Relaxed structures from a DFT study of an adlayer of N(CH3)2 on Al/Ni-terminated NiAl(110)

They can include metastable forms and reference structures, such as a clean host or a free molecule. Learned potentials proposed many of the starting structures, and made any amorphous part.

A slab (Al32C6H18N3Ni32), relaxed in rev-vdW-DF2 with the first 32 atoms held:
91
Lattice="9.9787 0 0 -3.3262 9.408 0 0 0 25" pbc="T T F"
Ni 0 0 6
Al 2.495 0 6
Ni 4.989 0 6
Al 7.484 0 6
Al -0.832 2.352 6
Ni 1.663 2.352 6
Al 4.158 2.352 6
Ni 6.652 2.352 6
Ni -1.663 4.704 6
Al 0.832 4.704 6
Ni 3.326 4.704 6
Al 5.821 4.704 6
Al -2.495 7.056 6
Ni 0 7.056 6
Al 2.495 7.056 6
Ni 4.989 7.056 6
Al 0.832 1.176 8.037
Ni 3.326 1.176 8.037
Al 5.821 1.176 8.037
Ni 8.316 1.176 8.037
Ni 0 3.528 8.037
Al 2.495 3.528 8.037
Ni 4.989 3.528 8.037
Al 7.484 3.528 8.037
Al -0.832 5.88 8.037
Ni 1.663 5.88 8.037
Al 4.158 5.88 8.037
Ni 6.653 5.88 8.037
Ni -1.663 8.232 8.037
Al 0.832 8.232 8.037
Ni 3.326 8.232 8.037
Al 5.821 8.232 8.037
Al 7.496 0.013 9.986
Ni 1.654 2.336 10.026
Al -0.823 2.356 10.002
Ni -1.663 4.704 9.957
Ni 4.998 7.072 10.027
Al 7.475 7.052 10.003
Al -0.844 9.395 9.986
Ni 4.989 0 10.136
Ni 6.59 2.346 10.054
Al 4.149 2.359 10.105
Al 0.859 4.713 10.083
Ni 3.326 4.704 10.119
Al 5.793 4.696 10.083
Al 2.503 7.049 10.105
Ni 0.063 7.062 10.054
Ni 0 0 10.156
Ni 3.174 1.057 11.918
Ni 8.232 1.251 11.853
Ni -1.581 8.157 11.854
Ni 3.478 8.351 11.918
Ni -0.035 3.459 11.953
Al 7.501 3.599 12.01
Al -0.849 5.809 12.01
Ni 6.687 5.949 11.953
Al 2.418 3.496 12.129
Ni 4.919 3.537 12.147
Ni 1.732 5.871 12.147
Al 4.234 5.912 12.129
Al 5.813 1.199 12.3
Al 0.84 8.21 12.3
Al 0.747 1.125 12.377
Al 5.906 8.283 12.377
N 5.329 2.33 13.843
N 1.322 7.078 13.843
N -0.001 0.001 13.941
H 3.432 1.368 14.042
H 3.223 8.031 14.042
H 8.18 1.09 14.184
H -1.529 8.323 14.188
H 7.248 3.168 14.308
H -0.602 6.248 14.307
C 4.175 1.913 14.657
C 2.476 7.491 14.657
C 8.977 0.652 14.805
C 6.282 2.931 14.785
C 0.366 6.479 14.784
C -2.328 8.76 14.807
H 3.664 2.784 15.111
H 2.982 6.619 15.114
H 5.881 3.872 15.203
H 0.762 5.535 15.199
H 9.435 1.461 15.405
H -2.786 7.95 15.406
H 1.455 0.086 15.499
H 4.501 1.236 15.473
H 2.153 8.172 15.471
H 5.191 9.327 15.496
H 6.493 2.237 15.623
H 0.159 7.172 15.624

A slab (Al32C8H24N4Ni32), relaxed in rev-vdW-DF2 with the first 32 atoms held:
100
Lattice="9.9787 0 0 -3.3262 9.408 0 0 0 25" pbc="T T F"
Ni 0 0 6
Al 2.495 0 6
Ni 4.989 0 6
Al 7.484 0 6
Al -0.832 2.352 6
Ni 1.663 2.352 6
Al 4.158 2.352 6
Ni 6.652 2.352 6
Ni -1.663 4.704 6
Al 0.832 4.704 6
Ni 3.326 4.704 6
Al 5.821 4.704 6
Al -2.495 7.056 6
Ni 0 7.056 6
Al 2.495 7.056 6
Ni 4.989 7.056 6
Al 0.832 1.176 8.037
Ni 3.326 1.176 8.037
Al 5.821 1.176 8.037
Ni 8.316 1.176 8.037
Ni 0 3.528 8.037
Al 2.495 3.528 8.037
Ni 4.989 3.528 8.037
Al 7.484 3.528 8.037
Al -0.832 5.88 8.037
Ni 1.663 5.88 8.037
Al 4.158 5.88 8.037
Ni 6.653 5.88 8.037
Ni -1.663 8.232 8.037
Al 0.832 8.232 8.037
Ni 3.326 8.232 8.037
Al 5.821 8.232 8.037
Ni 5.017 0.048 10.047
Al 2.509 0.058 10.023
Al 9.098 2.319 10.024
Ni 3.291 4.662 10.047
Ni -1.636 4.752 10.048
Al 5.836 4.761 10.023
Al 2.446 7.023 10.023
Ni 6.617 9.367 10.048
Al 7.478 0.032 10.074
Al 4.126 2.347 10.074
Ni 1.65 2.39 10.079
Ni 6.613 2.351 10.079
Al 0.825 4.736 10.074
Ni -0.04 7.056 10.079
Ni 4.977 7.093 10.079
Al 7.452 7.051 10.073
Ni -0.045 3.452 11.874
Ni 5.046 3.595 11.874
Ni 3.281 8.156 11.874
Ni -1.607 8.3 11.874
Al 0.749 1.132 12.013
Al 7.498 3.62 12.014
Al 4.075 5.836 12.013
Al 0.845 8.325 12.013
Ni 3.318 1.21 12.123
Ni 8.282 1.172 12.123
Ni 1.629 5.877 12.124
Ni 6.644 5.914 12.123
Al 5.809 1.222 12.259
Al 2.448 3.525 12.26
Al -0.844 5.926 12.26
Al 5.774 8.228 12.26
N 7.001 1.201 13.828
N 2.862 2.409 13.83
N 0.347 5.909 13.829
N 6.188 7.112 13.829
H 4.761 3.348 14.027
H 0.093 3.806 14.028
H -1.894 8.055 14.027
H 3.421 8.505 14.024
H 0.939 1.577 14.292
H 7.149 3.29 14.291
H 4.267 6.276 14.292
H 0.492 7.999 14.29
C 4.011 2.818 14.646
C 0.344 4.69 14.647
C -2.642 7.523 14.646
C 3.672 9.388 14.644
C 1.924 1.766 14.756
C 7.298 2.298 14.755
C 5.252 6.466 14.756
C 0.642 7.008 14.755
H 2.322 0.797 15.109
H 4.501 1.94 15.108
H 8.344 2.243 15.108
H 1.334 4.52 15.108
H 5.652 5.497 15.107
H -2.151 6.646 15.107
H 1.689 6.955 15.107
H 4.662 9.218 15.105
H 6.246 0.053 15.458
H 3.691 3.502 15.46
H -0.408 4.765 15.461
H 7.014 8.206 15.46
H 6.636 2.255 15.643
H 1.744 2.405 15.643
H -0.019 6.965 15.643
H 5.072 7.103 15.644

A slab (Al32C8H24N4Ni32), relaxed in rev-vdW-DF2 with the first 32 atoms held:
100
Lattice="9.9787 0 0 -3.3262 9.408 0 0 0 25" pbc="T T F"
Ni 0 0 6
Al 2.495 0 6
Ni 4.989 0 6
Al 7.484 0 6
Al -0.832 2.352 6
Ni 1.663 2.352 6
Al 4.158 2.352 6
Ni 6.652 2.352 6
Ni -1.663 4.704 6
Al 0.832 4.704 6
Ni 3.326 4.704 6
Al 5.821 4.704 6
Al -2.495 7.056 6
Ni 0 7.056 6
Al 2.495 7.056 6
Ni 4.989 7.056 6
Al 0.832 1.176 8.037
Ni 3.326 1.176 8.037
Al 5.821 1.176 8.037
Ni 8.316 1.176 8.037
Ni 0 3.528 8.037
Al 2.495 3.528 8.037
Ni 4.989 3.528 8.037
Al 7.484 3.528 8.037
Al -0.832 5.88 8.037
Ni 1.663 5.88 8.037
Al 4.158 5.88 8.037
Ni 6.653 5.88 8.037
Ni -1.663 8.232 8.037
Al 0.832 8.232 8.037
Ni 3.326 8.232 8.037
Al 5.821 8.232 8.037
Al 7.521 0.024 10.025
Ni 1.642 2.32 10.026
Al 4.195 2.376 10.025
Al 0.868 4.728 10.025
Ni 8.294 4.672 10.026
Ni 4.968 7.024 10.026
Al -2.458 7.08 10.025
Ni 1.642 9.376 10.026
Ni 0.044 0.015 10.118
Al 9.152 2.324 10.065
Ni 6.697 2.367 10.118
Ni 3.37 4.719 10.118
Al 5.825 4.676 10.066
Al 2.499 7.028 10.065
Ni 0.044 7.071 10.118
Al -0.827 9.38 10.065
Ni 3.359 1.231 11.89
Ni 0.033 3.582 11.89
Ni 6.685 5.934 11.89
Ni 3.359 8.287 11.89
Al 5.811 1.115 12.021
Al 2.485 3.467 12.021
Al -0.841 5.819 12.021
Al 5.811 8.171 12.021
Ni 8.337 1.173 12.079
Ni 5.01 3.526 12.08
Ni 1.684 5.877 12.079
Ni -1.642 8.229 12.079
Al 0.839 1.153 12.278
Al 7.491 3.505 12.278
Al 4.165 5.856 12.278
Al 0.839 8.208 12.278
N -0.322 1.228 13.858
N 6.33 3.581 13.858
N 3.004 5.932 13.858
N -0.322 8.285 13.858
H 3.288 0.983 14.041
H -0.039 3.334 14.042
H 6.613 5.687 14.042
H 3.287 8.038 14.042
H 6.222 1.495 14.315
H 2.897 3.846 14.316
H -0.43 6.199 14.315
H 6.222 8.551 14.315
C 3.058 0.101 14.671
C -0.268 2.452 14.672
C 6.384 4.804 14.672
C 3.058 7.156 14.672
C 9.384 0.128 14.788
C 6.057 2.48 14.788
C 2.731 4.832 14.788
C -0.595 7.184 14.788
H 8.343 0.163 15.157
H 2.101 0.292 15.188
H 5.016 2.515 15.157
H 8.754 2.643 15.19
H 1.69 4.866 15.157
H 5.427 4.995 15.19
H -1.636 7.22 15.157
H 2.101 7.347 15.19
H 3.851 0.018 15.443
H 0.526 2.369 15.443
H 7.178 4.722 15.443
H 3.851 7.073 15.444
H 0.077 0.176 15.669
H 6.729 2.528 15.669
H 3.402 4.88 15.669
H 0.076 7.233 15.669

A slab (Al32C8H24N4Ni32), relaxed in rev-vdW-DF2 with the first 32 atoms held:
100
Lattice="9.9787 0 0 -3.3262 9.408 0 0 0 25" pbc="T T F"
Ni 0 0 6
Al 2.495 0 6
Ni 4.989 0 6
Al 7.484 0 6
Al -0.832 2.352 6
Ni 1.663 2.352 6
Al 4.158 2.352 6
Ni 6.652 2.352 6
Ni -1.663 4.704 6
Al 0.832 4.704 6
Ni 3.326 4.704 6
Al 5.821 4.704 6
Al -2.495 7.056 6
Ni 0 7.056 6
Al 2.495 7.056 6
Ni 4.989 7.056 6
Al 0.832 1.176 8.037
Ni 3.326 1.176 8.037
Al 5.821 1.176 8.037
Ni 8.316 1.176 8.037
Ni 0 3.528 8.037
Al 2.495 3.528 8.037
Ni 4.989 3.528 8.037
Al 7.484 3.528 8.037
Al -0.832 5.88 8.037
Ni 1.663 5.88 8.037
Al 4.158 5.88 8.037
Ni 6.653 5.88 8.037
Ni -1.663 8.232 8.037
Al 0.832 8.232 8.037
Ni 3.326 8.232 8.037
Al 5.821 8.232 8.037
Al 2.524 0.024 9.997
Ni 5.039 0.043 10.009
Al 7.502 0.016 10.025
Al 9.116 2.331 10.002
Al 4.155 2.363 10.015
Ni 3.277 4.695 10.009
Ni 1.623 2.331 10.051
Ni 6.627 2.35 10.053
Al 0.814 4.704 10.074
Al 5.822 4.727 10.064
Ni 8.301 4.733 10.103
Ni -0.024 7.02 10.067
Al 2.472 7.041 10.052
Ni 5.006 7.094 10.077
Al 7.458 7.052 10.097
Ni -3.287 9.405 10.148
Ni 3.38 1.191 11.913
Ni 8.312 1.165 11.944
Ni -0.045 3.378 11.884
Ni 4.974 3.499 11.926
Ni -1.537 8.308 11.877
Ni 3.359 8.274 11.899
Al 4.093 5.839 12.006
Al 0.908 8.3 11.993
Al 2.523 3.48 12.09
Al 7.465 3.515 12.133
Ni 1.659 5.817 12.093
Ni 6.64 5.859 12.126
Al -0.831 5.89 12.245
Al 5.793 8.247 12.322
Al 0.876 1.149 12.521
Al 5.849 1.181 12.587
N 0.399 5.833 13.776
N 6.215 7.048 13.817
H 0.127 3.72 13.979
H -1.794 7.816 14.044
H 4.204 6.446 14.26
H 0.568 7.921 14.257
N 0.865 1.169 14.383
N 5.825 1.264 14.447
H 5.122 3.244 14.532
H 2.961 1.036 14.558
H 8.755 1.371 14.557
C 0.397 4.604 14.586
C -2.571 7.301 14.637
C 5.191 6.548 14.747
C 0.69 6.923 14.715
H 3.186 8.709 14.704
H 1.393 4.412 15.03
H -2.155 6.353 15.024
H 1.725 6.848 15.089
C 2.063 1.131 15.192
C -0.324 1.3 15.193
C 5.495 2.451 15.203
H 5.476 5.562 15.158
C 6.202 0.169 15.309
H -0.341 4.687 15.41
H 7.158 7.948 15.499
H 0.008 6.885 15.587
H 5.057 7.255 15.588
H 6.379 2.85 15.75
H 2.173 2.055 15.802
H -0.288 2.204 15.839
H 2.053 0.281 15.91
H 9.524 0.436 15.879
H 7.046 0.44 15.977
H 4.71 2.248 15.961
H 2.036 9.266 15.967

A slab (Al32C8H24N4Ni32), relaxed in rev-vdW-DF2 with the first 32 atoms held:
100
Lattice="9.9787 0 0 -3.3262 9.408 0 0 0 25" pbc="T T F"
Ni 0 0 6
Al 2.495 0 6
Ni 4.989 0 6
Al 7.484 0 6
Al -0.832 2.352 6
Ni 1.663 2.352 6
Al 4.158 2.352 6
Ni 6.652 2.352 6
Ni -1.663 4.704 6
Al 0.832 4.704 6
Ni 3.326 4.704 6
Al 5.821 4.704 6
Al -2.495 7.056 6
Ni 0 7.056 6
Al 2.495 7.056 6
Ni 4.989 7.056 6
Al 0.832 1.176 8.037
Ni 3.326 1.176 8.037
Al 5.821 1.176 8.037
Ni 8.316 1.176 8.037
Ni 0 3.528 8.037
Al 2.495 3.528 8.037
Ni 4.989 3.528 8.037
Al 7.484 3.528 8.037
Al -0.832 5.88 8.037
Ni 1.663 5.88 8.037
Al 4.158 5.88 8.037
Ni 6.653 5.88 8.037
Ni -1.663 8.232 8.037
Al 0.832 8.232 8.037
Ni 3.326 8.232 8.037
Al 5.821 8.232 8.037
Ni 0.036 0.04 10.026
Al 2.556 0.023 10.039
Ni 6.627 2.305 10.026
Al 0.83 4.638 10.039
Ni 3.362 4.744 10.026
Al 5.883 4.727 10.039
Ni -0.026 7.009 10.026
Al 4.156 9.342 10.039
Ni 5.045 0.018 10.121
Ni 1.665 2.293 10.121
Al 4.163 2.335 10.052
Al -0.814 2.353 10.052
Ni -1.607 4.722 10.121
Al -2.489 7.039 10.052
Ni 4.991 6.997 10.121
Al 2.512 7.057 10.052
Ni 8.263 1.103 11.894
Ni 5.041 3.602 11.894
Ni 1.611 5.807 11.894
Ni -1.612 8.306 11.893
Al 7.464 3.458 11.998
Al 2.554 3.571 11.998
Al 0.811 8.162 11.998
Al 5.88 8.274 11.998
Ni 3.391 1.22 12.099
Ni -0.02 3.452 12.099
Ni 6.717 5.924 12.099
Ni 3.307 8.157 12.099
Al 5.868 1.104 12.308
Al 0.916 1.155 12.308
Al -0.784 5.807 12.308
Al 4.242 5.859 12.308
N 4.698 1.265 13.863
N 0.374 2.205 13.863
N -1.954 5.969 13.863
N 3.699 6.91 13.862
H 8.468 1.216 14.073
H 5.003 3.371 14.073
H 1.816 5.92 14.072
H -1.647 8.075 14.072
H 2.244 3.14 14.277
H 7.767 3.895 14.278
H 5.569 7.845 14.278
H 1.113 8.599 14.277
C 9.281 1.636 14.695
C 4.878 2.465 14.696
C 2.628 6.341 14.695
C -1.775 7.169 14.695
C 4.472 0.162 14.796
C 1.338 2.787 14.796
C 7.797 4.866 14.797
C 4.664 7.492 14.796
H 3.512 0.285 15.333
H 9.681 0.819 15.331
H 5.781 2.36 15.331
H 0.903 3.653 15.33
H 6.836 4.989 15.331
H 3.027 5.525 15.331
H -0.872 7.064 15.332
H 4.228 8.357 15.331
H 8.843 2.394 15.37
H 4.018 2.626 15.37
H 2.188 7.099 15.368
H 7.343 7.332 15.368
H 5.284 0.104 15.55
H 1.662 2.042 15.552
H -1.371 4.81 15.552
H 4.987 6.746 15.551

A slab (Al32C10H30N5Ni32), relaxed in rev-vdW-DF2 with the first 32 atoms held:
109
Lattice="9.9787 0 0 -3.3262 9.408 0 0 0 25" pbc="T T F"
Ni 0 0 6
Al 2.495 0 6
Ni 4.989 0 6
Al 7.484 0 6
Al -0.832 2.352 6
Ni 1.663 2.352 6
Al 4.158 2.352 6
Ni 6.652 2.352 6
Ni -1.663 4.704 6
Al 0.832 4.704 6
Ni 3.326 4.704 6
Al 5.821 4.704 6
Al -2.495 7.056 6
Ni 0 7.056 6
Al 2.495 7.056 6
Ni 4.989 7.056 6
Al 0.832 1.176 8.037
Ni 3.326 1.176 8.037
Al 5.821 1.176 8.037
Ni 8.316 1.176 8.037
Ni 0 3.528 8.037
Al 2.495 3.528 8.037
Ni 4.989 3.528 8.037
Al 7.484 3.528 8.037
Al -0.832 5.88 8.037
Ni 1.663 5.88 8.037
Al 4.158 5.88 8.037
Ni 6.653 5.88 8.037
Ni -1.663 8.232 8.037
Al 0.832 8.232 8.037
Ni 3.326 8.232 8.037
Al 5.821 8.232 8.037
Ni 8.326 4.641 10.036
Al 5.822 4.682 9.979
Ni -0.049 7.061 9.985
Al 2.506 7.086 9.966
Al 4.157 9.404 10.001
Al 2.48 0.014 10.063
Ni 5 0.06 10.056
Al -0.81 2.363 10.075
Ni 1.745 2.406 10.096
Al 4.182 2.359 10.082
Ni 6.663 2.352 10.107
Al 0.834 4.691 10.051
Ni 3.331 4.735 10.122
Ni 4.99 7.003 10.147
Al 7.459 7.038 10.089
Ni 6.612 9.348 10.055
Ni 1.731 6.028 11.838
Ni 8.291 1.118 11.92
Ni 5.077 3.623 11.938
Ni 6.677 5.581 11.922
Ni 3.316 8.242 11.889
Al 0.816 1.188 11.96
Al -0.834 5.865 11.985
Al 0.786 8.222 11.964
Ni 3.301 1.23 12.059
Ni -0.008 3.576 12.086
Ni -1.667 8.227 12.071
Al 2.515 3.597 12.235
Al 5.785 8.183 12.232
Al 5.819 1.126 12.284
Al 4.2 5.912 12.583
Al 7.57 3.37 12.864
N 7.031 8.114 13.728
N 4.507 1.14 13.771
N 1.305 3.809 13.755
H 1.441 5.951 13.831
H 4.694 3.24 13.947
H 7.158 6.002 13.918
H -0.146 0.684 14.227
H 3.259 8.102 14.24
H 1.041 8.456 14.242
H 1.559 1.822 14.376
N 4.207 6.238 14.437
H 7.503 0.934 14.52
C 1.178 5.084 14.474
C 7.338 6.923 14.509
C 4.449 2.364 14.575
C 4.262 0.041 14.713
N 7.688 3.035 14.727
C -3.088 9.184 14.708
C 1.126 2.757 14.753
H 0.15 5.237 14.845
H -1.582 6.931 14.833
H 3.452 2.52 15.007
H 0.059 2.607 14.973
C 3.558 7.385 15.027
H 3.242 0.101 15.131
H 5.439 4.658 15.077
H -2.135 9.403 15.221
C 7.612 1.705 15.299
H 1.867 5.105 15.337
H 5.173 2.336 15.405
H 6.702 6.87 15.408
H 8.04 4.986 15.471
C 4.686 5.349 15.471
H 6.156 8.889 15.48
H 4.983 0.079 15.552
H 2.649 7.12 15.612
H 1.643 3.015 15.697
H 4.234 7.917 15.73
C 7.89 3.964 15.821
H 8.521 1.47 15.892
H 3.874 4.751 15.941
H 6.769 1.604 16.016
H 5.155 5.918 16.3
H -1.198 3.687 16.425
H 7.031 3.965 16.527

A slab (Al32C10H30N5Ni32), relaxed in rev-vdW-DF2 with the first 32 atoms held:
109
Lattice="9.9787 0 0 -3.3262 9.408 0 0 0 25" pbc="T T F"
Ni 0 0 6
Al 2.495 0 6
Ni 4.989 0 6
Al 7.484 0 6
Al -0.832 2.352 6
Ni 1.663 2.352 6
Al 4.158 2.352 6
Ni 6.652 2.352 6
Ni -1.663 4.704 6
Al 0.832 4.704 6
Ni 3.326 4.704 6
Al 5.821 4.704 6
Al -2.495 7.056 6
Ni 0 7.056 6
Al 2.495 7.056 6
Ni 4.989 7.056 6
Al 0.832 1.176 8.037
Ni 3.326 1.176 8.037
Al 5.821 1.176 8.037
Ni 8.316 1.176 8.037
Ni 0 3.528 8.037
Al 2.495 3.528 8.037
Ni 4.989 3.528 8.037
Al 7.484 3.528 8.037
Al -0.832 5.88 8.037
Ni 1.663 5.88 8.037
Al 4.158 5.88 8.037
Ni 6.653 5.88 8.037
Ni -1.663 8.232 8.037
Al 0.832 8.232 8.037
Ni 3.326 8.232 8.037
Al 5.821 8.232 8.037
Al 2.473 0.008 10.04
Ni 4.981 0.045 10.03
Al -0.812 2.344 10.041
Ni 6.659 2.307 10.03
Al 4.152 2.379 10.037
Ni -1.624 4.705 10.002
Al 0.85 4.717 10.023
Al 5.838 4.698 9.995
Al 7.464 7.043 10.023
Ni -0.042 7.056 10.002
Al 2.476 7.062 9.996
Al 4.161 9.381 10.037
Ni 1.658 2.359 10.11
Ni -3.324 9.402 10.11
Ni 3.344 4.744 10.156
Ni 4.97 7.017 10.156
Ni 8.326 1.124 11.909
Ni 3.31 1.227 11.908
Ni 5.11 3.534 11.87
Ni 0.035 3.602 11.916
Ni 6.743 5.771 11.884
Ni 1.567 5.99 11.884
Ni -1.702 8.159 11.916
Ni 3.201 8.227 11.871
Al 7.565 3.485 12.077
Al 0.746 8.275 12.075
Al 2.518 3.622 12.286
Al 5.794 8.136 12.289
Al 0.829 1.176 12.431
Al 5.818 1.177 12.453
Al 4.156 5.878 12.595
Al -0.836 5.88 12.736
N 3.236 4.61 13.908
N 5.071 7.148 13.909
H 6.469 5.577 14.188
H 1.84 6.186 14.176
N 0.827 1.176 14.296
N 5.816 1.175 14.325
H 4.811 3.224 14.271
H 3.494 8.536 14.256
H 3.885 0.38 14.537
H 7.749 1.962 14.544
H 0.15 3.142 14.475
H -1.825 8.616 14.476
N -0.837 5.88 14.617
C 2.281 5.353 14.748
C 3.995 3.725 14.809
C 6.019 6.406 14.757
C 4.303 8.032 14.804
H 8.06 4.09 14.86
H 0.247 7.669 14.856
C 1.214 0.059 15.113
C 4.772 0.615 15.146
C 0.437 2.291 15.113
H 1.463 4.714 15.101
H 6.832 7.046 15.121
C 6.859 1.728 15.151
H 3.33 2.948 15.221
H 4.964 8.808 15.224
C -1.438 4.875 15.459
C -0.232 6.885 15.456
H 2.804 5.77 15.625
H 5.489 5.984 15.627
H 3.875 7.464 15.647
H 6.528 2.654 15.671
H 4.413 4.292 15.658
H 1.779 9.098 15.666
H 2.07 0.311 15.774
H -0.42 2.038 15.771
H 1.259 2.614 15.788
H -2.937 9.145 15.786
H 7.172 1.023 15.947
H 4.454 1.317 15.944
H -0.688 4.394 16.12
H 7.777 5.308 16.139
H 0.533 6.452 16.134
H -0.979 7.368 16.12

A slab (Al32C10H30N5Ni32), relaxed in rev-vdW-DF2 with the first 32 atoms held:
109
Lattice="9.9787 0 0 -3.3262 9.408 0 0 0 25" pbc="T T F"
Ni 0 0 6
Al 2.495 0 6
Ni 4.989 0 6
Al 7.484 0 6
Al -0.832 2.352 6
Ni 1.663 2.352 6
Al 4.158 2.352 6
Ni 6.652 2.352 6
Ni -1.663 4.704 6
Al 0.832 4.704 6
Ni 3.326 4.704 6
Al 5.821 4.704 6
Al -2.495 7.056 6
Ni 0 7.056 6
Al 2.495 7.056 6
Ni 4.989 7.056 6
Al 0.832 1.176 8.037
Ni 3.326 1.176 8.037
Al 5.821 1.176 8.037
Ni 8.316 1.176 8.037
Ni 0 3.528 8.037
Al 2.495 3.528 8.037
Ni 4.989 3.528 8.037
Al 7.484 3.528 8.037
Al -0.832 5.88 8.037
Ni 1.663 5.88 8.037
Al 4.158 5.88 8.037
Ni 6.653 5.88 8.037
Ni -1.663 8.232 8.037
Al 0.832 8.232 8.037
Ni 3.326 8.232 8.037
Al 5.821 8.232 8.037
Ni 0.043 0.036 10.028
Al 7.51 0.016 9.99
Ni 1.619 2.317 10.028
Al 4.131 2.337 9.99
Al -0.84 2.374 10.02
Al -0.824 9.387 10.02
Ni 5.031 0.015 10.062
Ni 6.609 2.338 10.063
Ni -1.66 4.749 10.064
Al 0.85 4.722 10.058
Al 5.845 4.711 10.069
Ni 3.374 4.76 10.119
Ni -0.005 7.012 10.064
Al 2.47 7.05 10.069
Ni 4.94 7.001 10.12
Al 7.464 7.039 10.058
Ni 3.31 1.166 11.9
Ni 8.328 1.188 11.9
Ni 4.912 3.44 11.873
Ni -0.018 3.562 11.928
Ni -1.648 8.201 11.928
Ni 3.401 8.323 11.873
Al 2.449 3.473 12.002
Al 5.864 8.29 12.002
Al 7.523 3.493 12.065
Ni 6.757 5.811 12.079
Ni 1.555 5.952 12.079
Al 0.79 8.269 12.065
Al 0.83 1.178 12.45
Al 5.819 1.177 12.484
Al 4.155 5.881 12.451
Al -0.833 5.883 12.835
N 5.622 5.785 13.765
N 2.689 5.977 13.766
H 4.909 3.777 13.917
H 3.401 7.985 13.918
N 0.828 1.179 14.309
N 5.817 1.177 14.347
H 2.561 3.917 14.308
H 5.746 7.845 14.307
H 7.903 0.964 14.529
H 3.731 1.39 14.526
H 0.194 3.152 14.481
C 5.507 4.513 14.502
C 2.804 7.249 14.503
H -1.864 8.615 14.485
H 6.47 4.034 14.711
C 2.34 4.921 14.719
N -0.834 5.883 14.72
C 5.97 6.841 14.718
H 1.841 7.728 14.712
H 8.331 3.955 14.988
H 1.269 4.948 14.96
H 7.041 6.817 14.959
H -0.022 7.812 14.989
C 1.193 0.059 15.126
C 0.46 2.301 15.123
C 7.003 1.054 15.162
C 4.63 1.301 15.16
H 4.988 4.672 15.464
H 3.323 7.089 15.465
C -1.33 4.826 15.574
C -0.34 6.941 15.574
H 2.925 5.023 15.652
H 5.386 6.739 15.652
H 6.958 0.165 15.83
H 2.057 0.293 15.781
H 4.497 0.421 15.828
H 7.136 1.933 15.829
H -0.406 2.067 15.775
H 4.674 2.19 15.828
H 1.289 2.608 15.798
H -2.965 9.159 15.797
H 7.791 5.165 16.193
H 0.518 6.603 16.195
H -0.55 4.486 16.288
H -1.121 7.28 16.287

A slab (Al32C10H30N5Ni32), relaxed in rev-vdW-DF2 with the first 32 atoms held:
109
Lattice="9.9787 0 0 -3.3262 9.408 0 0 0 25" pbc="T T F"
Ni 0 0 6
Al 2.495 0 6
Ni 4.989 0 6
Al 7.484 0 6
Al -0.832 2.352 6
Ni 1.663 2.352 6
Al 4.158 2.352 6
Ni 6.652 2.352 6
Ni -1.663 4.704 6
Al 0.832 4.704 6
Ni 3.326 4.704 6
Al 5.821 4.704 6
Al -2.495 7.056 6
Ni 0 7.056 6
Al 2.495 7.056 6
Ni 4.989 7.056 6
Al 0.832 1.176 8.037
Ni 3.326 1.176 8.037
Al 5.821 1.176 8.037
Ni 8.316 1.176 8.037
Ni 0 3.528 8.037
Al 2.495 3.528 8.037
Ni 4.989 3.528 8.037
Al 7.484 3.528 8.037
Al -0.832 5.88 8.037
Ni 1.663 5.88 8.037
Al 4.158 5.88 8.037
Ni 6.653 5.88 8.037
Ni -1.663 8.232 8.037
Al 0.832 8.232 8.037
Ni 3.326 8.232 8.037
Al 5.821 8.232 8.037
Ni 0.034 0.057 10.017
Ni 1.63 2.295 10.017
Al 9.119 2.36 10.023
Ni -1.665 4.73 10.027
Al 0.812 4.689 9.99
Ni 0.003 7.03 10.027
Al -2.475 7.071 9.99
Al -0.803 9.4 10.023
Ni 5.051 0.018 10.099
Ni 6.592 2.334 10.099
Al 4.146 2.358 10.055
Al 5.806 4.674 10.088
Ni 3.337 4.765 10.106
Ni 4.98 6.994 10.106
Al 2.51 7.085 10.088
Al 4.17 9.402 10.055
Ni 3.311 1.145 11.939
Ni 8.332 1.206 11.939
Ni -0.035 3.549 11.911
Ni 1.564 5.819 11.886
Ni 6.753 5.94 11.886
Ni -1.627 8.21 11.911
Al 2.407 3.475 11.97
Al 5.91 8.285 11.97
Ni 4.974 3.438 12.066
Al 7.502 3.534 12.077
Al 0.815 8.226 12.077
Ni 3.343 8.321 12.066
Al 0.832 1.175 12.532
Al 4.159 5.879 12.453
Al 5.822 1.176 12.711
Al -0.831 5.88 12.725
N 4.41 4.437 13.76
N 3.907 7.322 13.76
H 2.319 4.131 14.086
H 5.999 7.627 14.085
H 6.327 5.233 14.171
H 1.991 6.525 14.171
N 0.832 1.175 14.397
N 5.824 1.176 14.587
H 0.355 3.206 14.583
C 3.298 3.9 14.554
N -0.83 5.88 14.602
C 5.02 7.859 14.553
H -2.016 8.552 14.582
H 3.365 2.816 14.694
C 5.539 4.644 14.673
C 2.779 7.114 14.672
H 4.953 8.943 14.693
H 3.782 0.716 14.796
H 7.867 1.635 14.791
H 8.222 4.002 14.855
H 0.097 7.757 14.857
H 5.97 3.686 14.988
H 2.347 8.073 14.987
C 1.107 0.022 15.214
C 0.558 2.327 15.215
C 4.671 0.911 15.418
C 6.98 1.441 15.415
C -1.403 4.857 15.446
C -0.258 6.901 15.447
H 3.259 4.384 15.548
H 5.059 7.375 15.548
H 5.212 5.191 15.579
H 3.106 6.568 15.579
H 1.985 0.187 15.872
H -0.318 2.163 15.873
H 1.409 2.563 15.891
H -3.069 9.195 15.891
H 7.725 5.252 16.042
H 0.594 6.506 16.042
H 4.828 0.036 16.087
H 7.206 0.591 16.093
H 4.445 1.763 16.095
H 6.824 2.317 16.083
H -0.661 4.479 16.178
H -0.999 7.279 16.18
